Relaxed structures from a DFT study of these cases:
- tetrakis(dimethylamido)zirconium adsorbed on a full inhibitor layer of acetylacetone (enol) (bound by Hacac → C5H7O2* + ½ H2; 2.7 per nm²) on bare Cu(111)
- the reaction [C5H7O2]* + Zr(NMe2)4 → NMe2* + [C5H7O2]Zr(NMe2)3* (Zr(NMe2)4 = tetrakis(dimethylamido)zirconium) at a full inhibitor layer of acetylacetone (enol) (bound by Hacac → C5H7O2* + ½ H2; 2.7 per nm²) on bare Cu(111)
- the reaction Zr(NMe2)4 → Zr(NMe2)3* + NMe2* (Zr(NMe2)4 = tetrakis(dimethylamido)zirconium) at a full inhibitor layer of acetylacetone (enol) (bound by Hacac → C5H7O2* + ½ H2; 2.7 per nm²) on bare Cu(111)
- tetrakis(dimethylamido)zirconium adsorbed on a full inhibitor layer of acetylacetone (enol) (bound by Hacac → C5H7O2* + ½ H2; 2.7 per nm²), less one molecule per cell, on bare Cu(111)
- the reaction [C5H7O2]* + Zr(NMe2)4 → NMe2* + [C5H7O2]Zr(NMe2)3* (Zr(NMe2)4 = tetrakis(dimethylamido)zirconium) at a full inhibitor layer of acetylacetone (enol) (bound by Hacac → C5H7O2* + ½ H2; 2.7 per nm²), less one molecule per cell, on bare Cu(111)
- the reaction Zr(NMe2)4 → Zr(NMe2)3* + NMe2* (Zr(NMe2)4 = tetrakis(dimethylamido)zirconium) at a full inhibitor layer of acetylacetone (enol) (bound by Hacac → C5H7O2* + ½ H2; 2.7 per nm²), less one molecule per cell, on bare Cu(111)

They can include metastable forms and reference structures, such as a clean host or a free molecule. Learned potentials proposed many of the starting structures, and made any amorphous part.

A slab (C28Cu108H52N4O8Zr), relaxed in r2SCAN+rVV10 with the first 54 atoms held:
201
Lattice="13.0813 0 0 -6.5407 11.3288 0 0 0 30" pbc="T T F"
Cu 2.907 0 6
Cu 7.267 0 6
Cu 11.628 0 6
Cu 0.727 1.259 6
Cu 5.087 1.259 6
Cu 9.448 1.259 6
Cu -1.454 2.518 6
Cu 2.907 2.518 6
Cu 7.267 2.518 6
Cu 0.727 3.776 6
Cu 5.087 3.776 6
Cu 9.448 3.776 6
Cu -1.454 5.035 6
Cu 2.907 5.035 6
Cu 7.267 5.035 6
Cu -3.634 6.294 6
Cu 0.727 6.294 6
Cu 5.087 6.294 6
Cu -1.454 7.553 6
Cu 2.907 7.553 6
Cu 7.267 7.553 6
Cu -3.634 8.811 6
Cu 0.727 8.811 6
Cu 5.087 8.811 6
Cu -5.814 10.07 6
Cu -1.453 10.07 6
Cu 2.907 10.07 6
Cu 1.454 0 8.056
Cu 5.814 0 8.056
Cu 10.174 0 8.056
Cu -0.727 1.259 8.056
Cu 3.634 1.259 8.056
Cu 7.994 1.259 8.056
Cu 1.454 2.518 8.056
Cu 5.814 2.518 8.056
Cu 10.174 2.518 8.056
Cu -0.727 3.776 8.056
Cu 3.634 3.776 8.056
Cu 7.994 3.776 8.056
Cu -2.907 5.035 8.056
Cu 1.454 5.035 8.056
Cu 5.814 5.035 8.056
Cu -0.727 6.294 8.056
Cu 3.634 6.294 8.056
Cu 7.994 6.294 8.056
Cu -2.907 7.553 8.056
Cu 1.454 7.553 8.056
Cu 5.814 7.553 8.056
Cu -5.087 8.811 8.056
Cu -0.727 8.811 8.056
Cu 3.634 8.811 8.056
Cu -2.907 10.07 8.056
Cu 1.454 10.07 8.056
Cu 5.814 10.07 8.056
Cu 10.888 1.23 10.099
Cu 2.161 1.253 10.11
Cu 6.544 1.251 10.076
Cu -0.011 2.484 10.089
Cu 4.338 2.5 10.105
Cu 8.718 2.503 10.082
Cu -2.175 3.791 10.117
Cu 2.192 3.762 10.108
Cu 6.535 3.758 10.08
Cu -0.017 5.031 10.102
Cu 4.358 5.024 10.096
Cu 8.709 5.013 10.071
Cu -2.178 6.269 10.088
Cu 6.537 6.293 10.141
Cu 0.02 7.545 10.109
Cu 4.327 7.516 10.109
Cu 8.719 7.553 10.131
Cu -2.199 8.816 10.11
Cu 2.181 8.789 10.108
Cu 6.539 8.773 10.084
Cu -4.359 10.049 10.091
Cu -0.01 10.044 10.144
Cu 4.369 10.067 10.096
Cu -2.168 11.318 10.092
Cu 2.165 11.314 10.075
Cu 6.527 11.326 10.107
Cu 2.149 6.276 10.159
Cu 0.731 3.711 12.039
Cu -1.476 7.554 12.02
Cu 7.259 10.028 12.033
Cu -3.617 11.304 12.047
Cu 7.286 0.025 12.13
Cu 5.132 1.259 12.106
Cu 9.423 1.255 12.133
Cu 7.276 2.502 12.144
Cu 11.588 2.496 12.082
Cu 5.125 3.732 12.111
Cu 9.426 3.738 12.125
Cu 2.891 4.961 12.141
Cu 7.273 4.986 12.123
Cu 9.438 6.213 12.063
Cu 5.078 8.794 12.073
Cu 2.911 10.103 12.081
Cu 0.72 1.233 12.181
Cu 2.962 2.497 12.207
Cu 0.648 6.241 12.211
Cu 5.118 6.249 12.156
Cu 7.237 7.51 12.242
Cu 2.909 7.558 12.168
Cu -3.644 8.773 12.207
Cu 0.725 8.847 12.187
Cu -1.41 10.106 12.206
Cu 5.033 11.298 12.205
Cu -1.491 4.954 12.288
N -0.485 5.727 13.823
O 3.659 6.12 13.788
O 12.761 0.309 13.856
O 2.134 1.544 13.896
O 1.78 8.116 13.885
O -2.47 9.572 13.883
H -1.882 7.325 14.031
O 8.23 8.153 13.976
H 0.723 4.04 14.215
C -1.133 6.769 14.613
C 0.268 4.886 14.747
H 5.909 9.122 14.75
H 4.819 0.515 14.916
C -0.451 0.812 15.027
H 10.562 1.208 15.028
H 10.207 4.252 14.957
C 3.919 6.488 14.992
H -0.409 7.496 15.004
C 2.301 8.375 15.021
C -5.082 8.91 14.98
C -2.888 10.078 14.983
C 1.801 1.855 15.09
H 8.453 4.481 15.094
H 5.911 5.779 15.121
H 1.898 10.453 15.07
H 1.076 5.456 15.232
H 2.633 3.758 15.462
H -0.378 4.476 15.538
H -1.673 6.337 15.468
C 6.617 8.867 15.549
C -4.13 9.772 15.543
H 3.78 2.44 15.623
C 9.348 4.171 15.634
C 3.304 7.582 15.605
H 4.439 10.947 15.634
C -1.981 11.065 15.644
C 11.282 0.668 15.657
C 0.582 1.491 15.68
H 4.715 4.643 15.696
C 4.981 5.702 15.699
C 1.782 9.585 15.73
C 2.753 2.737 15.839
H 9.259 3.114 15.902
H 6.378 7.851 15.86
H 0.709 9.461 15.896
H -1.044 10.572 15.91
H 6.483 9.551 16.387
H -4.422 10.322 16.427
H 4.122 0.181 16.535
H 7.814 6.137 16.631
H 3.631 7.847 16.603
H 11.24 1.053 16.674
H 0.392 1.849 16.683
H 5.145 6.032 16.724
H 2.276 9.767 16.683
H 2.572 2.742 16.913
C 9.593 4.979 16.867
H 0.701 7.248 16.964
C 8.686 5.975 17.249
O -2.433 4.709 17.529
H 2.064 5.223 17.487
C 0.371 7.223 18.011
H -0.632 7.674 18.041
H -0.998 2.791 18.107
H 6.943 7.736 18.151
C 8.862 6.765 18.384
C 1.649 5.255 18.506
N 0.352 5.876 18.533
H 1.039 7.885 18.589
H -4.796 8.792 18.631
C 7.843 7.8 18.756
H 1.587 4.231 18.883
C -1.056 2.4 19.126
H 2.378 5.8 19.131
H 11.205 1.665 19.154
O -3.214 6.681 19.166
H -0.123 1.85 19.334
Zr -1.461 5.397 19.363
H 7.591 7.692 19.812
N -1.261 3.475 20.073
N -1.349 6.341 21.209
H 0.635 5.629 21.293
C -1.355 2.971 21.425
H 10.9 2.252 21.533
H -3.218 7.231 21.482
H -0.434 2.447 21.724
C -0.066 6.229 21.879
C -2.273 7.107 22.007
H 0.393 7.216 22.046
H -1.524 3.79 22.123
H -1.873 8.108 22.238
H -0.165 5.747 22.864
H -2.474 6.619 22.974

A slab (C28Cu108H52N4O8Zr), relaxed in r2SCAN+rVV10 with the first 54 atoms held:
201
Lattice="13.0813 0 0 -6.5407 11.3288 0 0 0 30" pbc="T T F"
Cu 2.907 0 6
Cu 7.267 0 6
Cu 11.628 0 6
Cu 0.727 1.259 6
Cu 5.087 1.259 6
Cu 9.448 1.259 6
Cu -1.454 2.518 6
Cu 2.907 2.518 6
Cu 7.267 2.518 6
Cu 0.727 3.776 6
Cu 5.087 3.776 6
Cu 9.448 3.776 6
Cu -1.454 5.035 6
Cu 2.907 5.035 6
Cu 7.267 5.035 6
Cu -3.634 6.294 6
Cu 0.727 6.294 6
Cu 5.087 6.294 6
Cu -1.454 7.553 6
Cu 2.907 7.553 6
Cu 7.267 7.553 6
Cu -3.634 8.811 6
Cu 0.727 8.811 6
Cu 5.087 8.811 6
Cu -5.814 10.07 6
Cu -1.453 10.07 6
Cu 2.907 10.07 6
Cu 1.454 0 8.056
Cu 5.814 0 8.056
Cu 10.174 0 8.056
Cu -0.727 1.259 8.056
Cu 3.634 1.259 8.056
Cu 7.994 1.259 8.056
Cu 1.454 2.518 8.056
Cu 5.814 2.518 8.056
Cu 10.174 2.518 8.056
Cu -0.727 3.776 8.056
Cu 3.634 3.776 8.056
Cu 7.994 3.776 8.056
Cu -2.907 5.035 8.056
Cu 1.454 5.035 8.056
Cu 5.814 5.035 8.056
Cu -0.727 6.294 8.056
Cu 3.634 6.294 8.056
Cu 7.994 6.294 8.056
Cu -2.907 7.553 8.056
Cu 1.454 7.553 8.056
Cu 5.814 7.553 8.056
Cu -5.087 8.811 8.056
Cu -0.727 8.811 8.056
Cu 3.634 8.811 8.056
Cu -2.907 10.07 8.056
Cu 1.454 10.07 8.056
Cu 5.814 10.07 8.056
Cu 2.184 1.233 10.088
Cu 6.528 1.233 10.143
Cu 10.889 1.247 10.067
Cu -0.02 2.501 10.062
Cu 4.373 2.5 10.086
Cu 8.717 2.505 10.074
Cu -2.174 3.788 10.13
Cu 2.179 3.773 10.059
Cu 6.538 3.763 10.076
Cu -0.017 5.033 10.107
Cu 4.363 5.029 10.073
Cu 8.705 5.015 10.078
Cu -2.183 6.261 10.084
Cu 6.548 6.301 10.112
Cu 0.018 7.538 10.104
Cu 4.331 7.529 10.113
Cu -4.361 7.555 10.127
Cu -2.2 8.811 10.098
Cu 2.184 8.793 10.116
Cu 6.552 8.798 10.13
Cu 4.345 10.05 10.091
Cu -0.009 10.055 10.129
Cu 2.167 11.309 10.095
Cu 6.534 11.299 10.077
Cu 2.151 6.291 10.151
Cu -4.363 10.063 10.168
Cu -2.192 11.323 10.154
Cu 0.757 3.695 12.038
Cu -1.463 7.501 12.016
Cu 0.674 1.27 12.054
Cu 9.455 1.278 12.103
Cu 2.913 2.546 12.058
Cu 7.287 2.532 12.13
Cu 11.606 2.475 12.112
Cu 9.438 3.744 12.133
Cu 5.112 3.792 12.11
Cu 2.941 4.988 12.093
Cu 7.268 4.997 12.125
Cu 9.458 6.199 12.073
Cu 5.09 6.256 12.128
Cu 0.713 8.728 12.126
Cu 5.066 8.789 12.116
Cu 2.951 10.065 12.121
Cu 5.043 11.326 12.102
Cu 2.881 0.031 12.189
Cu 7.276 0.044 12.174
Cu 5.132 1.306 12.209
Cu 0.71 6.199 12.236
Cu 2.929 7.508 12.215
Cu 7.207 7.496 12.207
Cu -3.621 8.752 12.185
Cu -1.419 10.056 12.153
Cu 7.171 10.068 12.178
Cu -1.463 4.952 12.306
O 1.431 10.059 13.687
N -0.319 5.543 13.845
O 8.372 7.936 13.834
O -5.059 11.037 13.829
O 3.893 1.063 13.871
O -2.398 9.438 13.854
H 0.712 3.69 14.116
H -1.362 7.358 14.17
O 2.447 7.424 14.155
H 12.222 0.702 14.733
C 0.348 4.557 14.689
C -0.827 6.585 14.732
C 1.227 0.418 14.867
C 3.409 1.624 14.916
H 4.264 3.558 14.9
C 1.837 10.234 14.904
H 7.373 0.785 15.001
H 10.355 3.705 14.975
H 9.125 0.872 15.115
C -4.732 8.202 15.083
C -2.584 9.458 15.114
H 1.219 4.999 15.195
H 9.171 4.983 15.33
H -0.007 7.078 15.277
C 2.72 7.92 15.281
C 8.247 0.296 15.439
C 2.143 1.32 15.432
H 6.254 8.167 15.353
C -0.139 0.285 15.453
H -0.333 4.157 15.458
H -1.527 6.174 15.474
H -1.218 11.04 15.465
H 5.292 2.335 15.622
C 4.257 2.678 15.558
H 6.147 10.557 15.557
C 9.622 4.064 15.706
H 7.041 6.643 15.704
C -3.704 8.886 15.74
C 2.418 9.24 15.682
H 8.848 3.292 15.768
H 4.311 6.603 15.777
C 7.139 7.727 15.826
H -0.633 9.451 15.935
C -1.514 10.103 15.938
H 1.821 1.85 16.321
C 3.415 7.007 16.256
H -0.25 0.803 16.407
H 8.202 0.318 16.527
H 3.895 2.969 16.543
H 2.769 6.153 16.47
H 2.699 9.523 16.688
H -3.799 9.025 16.809
H 7.157 7.984 16.885
C 10.271 4.234 17.043
H -1.823 10.276 16.968
H 2.039 4.102 17.243
H 3.682 7.499 17.191
H -3.559 6.219 17.302
H 4.432 10.933 17.266
O 10.959 3.247 17.473
H 0.498 4.835 17.677
H 10.015 0.997 17.783
C -2.969 5.432 17.751
C 10.709 0.231 18.132
C 1.412 4.398 18.098
H 6.666 10.591 18.274
H 1.943 5.2 18.635
N 11.87 0.841 18.724
H 3.636 10.908 18.846
H 2.969 2.275 18.857
N 1.109 3.285 18.969
C -2.38 5.664 18.995
H -3.181 7.668 19.111
C 6.296 11.175 19.133
Zr -0.875 2.827 19.23
H 0.622 0.314 19.61
C 2.291 2.74 19.591
O -1.65 4.813 19.603
C -2.586 6.971 19.697
H -1.612 7.414 19.919
H 5.872 10.459 19.855
H 2.866 3.522 20.111
H 2.022 1.982 20.329
H -3.075 6.791 20.657
H 11.066 0.593 21.248
N -0.973 2.406 21.251
H 0.017 4.223 21.643
C 11.446 1.333 21.954
C -0.499 3.42 22.175
H 10.598 1.697 22.555
H 12.13 0.823 22.651
H -1.322 3.877 22.747
H 0.208 2.994 22.903

A slab (C20Cu108H28O8), relaxed in r2SCAN+rVV10 with the first 54 atoms held:
164
Lattice="13.0813 0 0 -6.5407 11.3288 0 0 0 25" pbc="T T F"
Cu 2.907 0 6
Cu 7.267 0 6
Cu 11.628 0 6
Cu 0.727 1.259 6
Cu 5.087 1.259 6
Cu 9.448 1.259 6
Cu -1.454 2.518 6
Cu 2.907 2.518 6
Cu 7.267 2.518 6
Cu 0.727 3.776 6
Cu 5.087 3.776 6
Cu 9.448 3.776 6
Cu -1.454 5.035 6
Cu 2.907 5.035 6
Cu 7.267 5.035 6
Cu -3.634 6.294 6
Cu 0.727 6.294 6
Cu 5.087 6.294 6
Cu -1.454 7.553 6
Cu 2.907 7.553 6
Cu 7.267 7.553 6
Cu -3.634 8.811 6
Cu 0.727 8.811 6
Cu 5.087 8.811 6
Cu -5.814 10.07 6
Cu -1.453 10.07 6
Cu 2.907 10.07 6
Cu 1.454 0 8.056
Cu 5.814 0 8.056
Cu 10.174 0 8.056
Cu -0.727 1.259 8.056
Cu 3.634 1.259 8.056
Cu 7.994 1.259 8.056
Cu 1.454 2.518 8.056
Cu 5.814 2.518 8.056
Cu 10.174 2.518 8.056
Cu -0.727 3.776 8.056
Cu 3.634 3.776 8.056
Cu 7.994 3.776 8.056
Cu -2.907 5.035 8.056
Cu 1.454 5.035 8.056
Cu 5.814 5.035 8.056
Cu -0.727 6.294 8.056
Cu 3.634 6.294 8.056
Cu 7.994 6.294 8.056
Cu -2.907 7.553 8.056
Cu 1.454 7.553 8.056
Cu 5.814 7.553 8.056
Cu -5.087 8.811 8.056
Cu -0.727 8.811 8.056
Cu 3.634 8.811 8.056
Cu -2.907 10.07 8.056
Cu 1.454 10.07 8.056
Cu 5.814 10.07 8.056
Cu 2.185 1.232 10.091
Cu 6.518 1.225 10.143
Cu 10.905 1.264 10.094
Cu -0.028 2.518 10.124
Cu 4.365 2.492 10.094
Cu 8.706 2.501 10.062
Cu -2.173 3.768 10.144
Cu 2.145 3.768 10.091
Cu 6.528 3.76 10.07
Cu -0.023 5.004 10.133
Cu 4.356 5.016 10.074
Cu 8.707 5.032 10.078
Cu -2.182 6.276 10.121
Cu 2.188 6.292 10.103
Cu 6.537 6.295 10.096
Cu -0.008 7.546 10.094
Cu 4.342 7.534 10.107
Cu 8.715 7.546 10.095
Cu -2.19 8.799 10.09
Cu 2.188 8.787 10.111
Cu 6.556 8.805 10.124
Cu -4.36 10.066 10.147
Cu 0.003 10.056 10.114
Cu 4.344 10.053 10.083
Cu 2.168 11.306 10.084
Cu 6.54 11.302 10.077
Cu -2.19 11.313 10.15
Cu 0.701 1.254 12.046
Cu 9.427 1.267 12.061
Cu 2.901 2.531 12.058
Cu 7.248 2.517 12.12
Cu 5.081 3.772 12.12
Cu 9.379 3.759 12.064
Cu 2.923 5.005 12.093
Cu 7.226 4.989 12.108
Cu 5.083 6.247 12.118
Cu 9.421 6.221 12.104
Cu 0.74 6.265 12.075
Cu -1.416 7.499 12.126
Cu 0.745 8.739 12.11
Cu -3.617 8.782 12.097
Cu 5.085 8.79 12.104
Cu -1.415 10.052 12.116
Cu 2.96 10.067 12.111
Cu 5.071 11.304 12.082
Cu 2.89 0.004 12.204
Cu 7.27 0.026 12.175
Cu 5.099 1.282 12.237
Cu 11.6 2.463 12.23
Cu 0.745 3.731 12.214
Cu 2.929 7.518 12.223
Cu 7.2 7.506 12.166
Cu 7.202 10.063 12.195
Cu -1.485 5.049 12.258
O 8.651 7.622 13.695
O 1.55 10.152 13.726
O -1.97 8.85 13.766
O -4.933 10.649 13.927
O 4.036 0.682 13.95
O 10.95 2.622 14.209
O 2.963 7.674 14.217
O 0.555 3.675 14.265
C -1.483 4.896 14.519
C 10.694 3.795 14.61
C -0.062 4.712 14.622
H 4.313 3.251 14.784
H 8.568 3.534 14.751
C 1.319 0.105 14.896
H 12.43 0.89 14.904
H 9.129 1.149 14.872
C 3.504 1.303 14.942
H -1.854 5.832 14.926
C 2.045 10.44 14.889
H 7.396 0.878 15.039
H 1.764 5.751 15.014
C -4.424 7.844 14.962
C -2.192 8.929 15.026
H 0.321 6.796 15.061
H 5.964 10.475 15.183
C 9.375 4.023 15.303
C 0.716 5.806 15.302
C 3.174 8.239 15.317
H 6.599 8.162 15.27
C 12.993 0.095 15.411
C 8.375 0.514 15.36
C 2.236 1.012 15.449
H 9.15 5.083 15.418
H 7.086 6.49 15.428
H -0.989 10.625 15.379
C 4.292 2.437 15.522
C -3.337 8.4 15.638
H 5.33 2.132 15.678
C 7.386 7.514 15.672
C 2.777 9.552 15.665
H -0.214 9.104 15.79
C -1.163 9.649 15.838
H 4.51 6.671 15.886
H 1.879 1.629 16.263
H 9.426 3.565 16.297
H 8.491 0.615 16.439
H 0.634 5.666 16.386
C 3.882 7.419 16.371
H -0.13 0.302 16.482
H 3.865 2.813 16.451
H 3.091 9.911 16.637
H -3.438 8.542 16.706
H 7.449 7.643 16.752
H -1.459 9.772 16.878
H 3.134 6.891 16.971
H 4.476 8.035 17.046

A slab (C20Cu108H28O8), relaxed in r2SCAN+rVV10 with the first 54 atoms held:
164
Lattice="13.0813 0 0 -6.5407 11.3288 0 0 0 25" pbc="T T F"
Cu 2.907 0 6
Cu 7.267 0 6
Cu 11.628 0 6
Cu 0.727 1.259 6
Cu 5.087 1.259 6
Cu 9.448 1.259 6
Cu -1.454 2.518 6
Cu 2.907 2.518 6
Cu 7.267 2.518 6
Cu 0.727 3.776 6
Cu 5.087 3.776 6
Cu 9.448 3.776 6
Cu -1.454 5.035 6
Cu 2.907 5.035 6
Cu 7.267 5.035 6
Cu -3.634 6.294 6
Cu 0.727 6.294 6
Cu 5.087 6.294 6
Cu -1.454 7.553 6
Cu 2.907 7.553 6
Cu 7.267 7.553 6
Cu -3.634 8.811 6
Cu 0.727 8.811 6
Cu 5.087 8.811 6
Cu -5.814 10.07 6
Cu -1.453 10.07 6
Cu 2.907 10.07 6
Cu 1.454 0 8.056
Cu 5.814 0 8.056
Cu 10.174 0 8.056
Cu -0.727 1.259 8.056
Cu 3.634 1.259 8.056
Cu 7.994 1.259 8.056
Cu 1.454 2.518 8.056
Cu 5.814 2.518 8.056
Cu 10.174 2.518 8.056
Cu -0.727 3.776 8.056
Cu 3.634 3.776 8.056
Cu 7.994 3.776 8.056
Cu -2.907 5.035 8.056
Cu 1.454 5.035 8.056
Cu 5.814 5.035 8.056
Cu -0.727 6.294 8.056
Cu 3.634 6.294 8.056
Cu 7.994 6.294 8.056
Cu -2.907 7.553 8.056
Cu 1.454 7.553 8.056
Cu 5.814 7.553 8.056
Cu -5.087 8.811 8.056
Cu -0.727 8.811 8.056
Cu 3.634 8.811 8.056
Cu -2.907 10.07 8.056
Cu 1.454 10.07 8.056
Cu 5.814 10.07 8.056
Cu 4.344 0.005 10.133
Cu 8.723 0.01 10.12
Cu 2.163 1.237 10.103
Cu 6.527 1.244 10.108
Cu 10.884 1.246 10.134
Cu -0.012 2.511 10.106
Cu 4.368 2.491 10.089
Cu 8.709 2.491 10.118
Cu 2.159 3.77 10.126
Cu 6.545 3.757 10.081
Cu 10.897 3.752 10.086
Cu 0.005 5.023 10.142
Cu 4.332 5.02 10.078
Cu 8.716 5.024 10.069
Cu -2.183 6.299 10.095
Cu 2.154 6.274 10.124
Cu 6.543 6.295 10.095
Cu -0.01 7.526 10.115
Cu 4.346 7.529 10.076
Cu 8.691 7.538 10.105
Cu -2.172 8.788 10.094
Cu 2.175 8.787 10.075
Cu 6.546 8.801 10.123
Cu -4.366 10.061 10.1
Cu -0.006 10.068 10.072
Cu 4.359 10.072 10.092
Cu 6.536 11.304 10.119
Cu 0.769 1.264 12.091
Cu 2.933 2.498 12.095
Cu 7.246 2.52 12.128
Cu 11.568 2.56 12.132
Cu 5.081 3.783 12.069
Cu 9.418 3.797 12.097
Cu -1.514 5.018 12.085
Cu 7.264 5.005 12.109
Cu 5.1 6.264 12.075
Cu 9.431 6.265 12.115
Cu 2.913 7.563 12.109
Cu -3.6 8.755 12.073
Cu 0.73 8.84 12.065
Cu 5.042 8.774 12.084
Cu 2.889 10.037 12.119
Cu -1.457 10.052 12.096
Cu 5.041 11.233 12.141
Cu 0.716 11.272 12.117
Cu 5.063 1.245 12.222
Cu 9.404 1.254 12.239
Cu 0.729 3.754 12.2
Cu 2.956 4.99 12.173
Cu 0.707 6.293 12.2
Cu 7.26 7.489 12.214
Cu -1.486 7.55 12.212
Cu 7.27 9.984 12.165
Cu -3.618 11.313 12.181
O 12.391 1.102 13.588
O 2.342 6.206 13.781
O 6.38 1.605 13.877
O -0.286 7.093 13.918
O -4.766 10.571 13.875
O 6.94 8.082 14.128
O 9.237 1.521 14.22
O 0.538 3.595 14.169
H 4.66 3.466 14.602
C -0.508 0.904 14.86
C 6.467 2.398 14.891
H 10.782 3.519 14.922
C 2.477 6.845 14.888
H 4.519 7.415 14.856
C 0.144 7.714 14.948
H -0.859 9.557 14.903
H 5.781 10.126 14.882
H -2.457 11.282 14.913
H 8.244 5.887 15.003
C -4.266 10.178 14.99
C 8.97 2.419 15.07
C 7.725 7.931 15.113
H 4.321 11.059 15.209
C 0.73 3.036 15.279
C 5.18 2.947 15.422
C 5.396 11.004 15.414
C 7.67 2.802 15.463
H 4.231 5.814 15.509
C 3.843 6.835 15.499
C 1.438 7.568 15.475
H -1.806 8.26 15.616
C -0.802 8.688 15.573
C -4.532 8.956 15.613
C -3.289 11.127 15.611
H 2.755 0.765 15.729
C 0.22 1.771 15.658
H 4.527 2.13 15.733
C 10.131 3.125 15.712
C 7.782 6.566 15.733
H 2.53 3.998 15.855
H 6.77 6.193 15.902
H 10.731 2.411 16.28
H 7.601 3.524 16.266
H 5.329 3.633 16.256
C 1.542 3.81 16.284
H 9.822 3.939 16.366
H 1.081 4.788 16.442
H 1.666 8.118 16.379
H 3.858 7.254 16.505
H -3.987 8.752 16.526
H 5.57 10.889 16.483
H -0.477 9.026 16.556
H -2.905 10.782 16.57
H 0.366 1.473 16.688
H 8.356 6.538 16.659
H 1.652 3.292 17.236
